Relaxed surfaces of K2Sn2O3 (I213)

Miller indices refer to the conventional cell with roughly a = 8.3 Å. A slab's termination, or an adsorbate's site, needn't be the most stable one. Unless it was free, the lattice is the bulk crystal's, which may come from another functional.

A (201) slab with N added as an adsorbate (16 K, 1 N, 24 O and 16 Sn atoms, net moment 1 μB), relaxed in RPBE with the first 31 atoms held:
57
Lattice="8.7423 0 0 0 19.5484 0 0 0 23.3279" pbc="T T F"
Sn 0.542 5.332 6.266
K 2.404 18.431 6.796
K 6.428 18.588 6.797
O 8.653 3.635 6.981
O 4.287 0.79 7.498
O 2.231 5.495 7.558
Sn 4.198 5.882 7.639
Sn 0.158 15.631 7.626
O 0.232 10.834 7.701
O 2.286 15.639 7.668
Sn 4.294 15.439 7.926
K 6.468 2.78 8.137
K 6.842 12.349 8.251
O 8.739 17.689 8.275
K 2.097 2.834 8.403
K 2.065 12.48 8.542
O 4.596 17.398 8.46
Sn 4.467 19.506 9.308
O 4.506 4.887 9.437
O 6.557 9.654 9.376
Sn 8.647 9.902 9.394
O 8.608 14.661 9.437
O 6.557 0.12 9.497
Sn 8.647 19.42 9.479
Sn 4.467 9.817 9.565
O 4.371 11.789 10.294
K 2.128 16.59 10.337
K 2.243 6.765 10.44
K 6.614 16.693 10.388
K 6.499 6.868 10.491
O 0 11.669 10.534
N 0.259 8.316 10.61
Sn 4.298 13.711 11.182
O 2.213 13.877 11.176
Sn 0.175 13.641 11.261
Sn 4.396 4.026 11.386
O 4.278 8.795 11.437
O 0.203 18.405 11.379
O 2.349 3.746 11.571
Sn 0.246 4.145 11.605
K 6.442 11.068 12.276
K 6.519 1.178 12.49
O 4.561 5.748 12.597
K 2.66 11.186 12.582
K 2.092 1.192 12.75
O 0.417 6.041 12.729
Sn 0.016 8.082 12.681
O 4.689 12.965 12.949
O 8.584 3.053 13.229
Sn 4.655 7.818 13.223
O 6.757 7.883 13.181
Sn 8.58 17.59 13.23
O 6.62 18.014 13.269
O 4.307 0.332 13.894
K 2.32 4.957 14.145
K 6.959 5.15 14.144
Sn 4.935 18.17 14.571

A (201) slab (16 K, 24 O and 16 Sn atoms), relaxed in RPBE with the first 31 atoms held:
56
Lattice="8.7423 0 0 0 19.5484 0 0 0 23.3279" pbc="T T F"
Sn 0.542 5.332 6.266
K 2.404 18.431 6.796
K 6.428 18.588 6.797
O 8.653 3.635 6.981
O 4.287 0.79 7.498
O 2.231 5.495 7.558
Sn 4.198 5.882 7.639
Sn 0.158 15.631 7.626
O 0.232 10.834 7.701
O 2.286 15.639 7.668
Sn 4.294 15.439 7.926
K 6.468 2.78 8.137
K 6.842 12.349 8.251
O 8.739 17.689 8.275
K 2.097 2.834 8.403
K 2.065 12.48 8.542
O 4.596 17.398 8.46
Sn 4.467 19.506 9.308
O 4.506 4.887 9.437
O 6.557 9.654 9.376
Sn 8.647 9.902 9.394
O 8.608 14.661 9.437
O 6.557 0.12 9.497
Sn 8.647 19.42 9.479
Sn 4.467 9.817 9.565
O 4.371 11.789 10.294
K 2.128 16.59 10.337
K 2.243 6.765 10.44
K 6.614 16.693 10.388
K 6.499 6.868 10.491
O 0 11.669 10.534
Sn 4.289 13.728 11.167
O 2.204 13.879 11.185
Sn 0.163 13.641 11.257
Sn 4.347 4.011 11.364
O 4.181 8.747 11.434
O 0.207 18.431 11.391
O 2.285 3.762 11.461
Sn 0.175 4.088 11.483
K 6.435 11.135 12.257
K 6.517 1.134 12.447
O 0.335 6.129 12.425
K 2.621 11.24 12.529
O 4.478 5.735 12.581
K 2.107 1.134 12.663
Sn 8.703 8.107 12.875
O 4.686 12.989 12.936
O 6.701 7.856 13.13
O 8.603 3.164 13.228
Sn 4.578 7.801 13.228
Sn 8.576 17.54 13.215
O 6.623 18.014 13.273
O 4.308 0.338 13.858
K 2.14 4.88 14.042
K 6.851 5.075 14.05
Sn 4.94 18.186 14.565
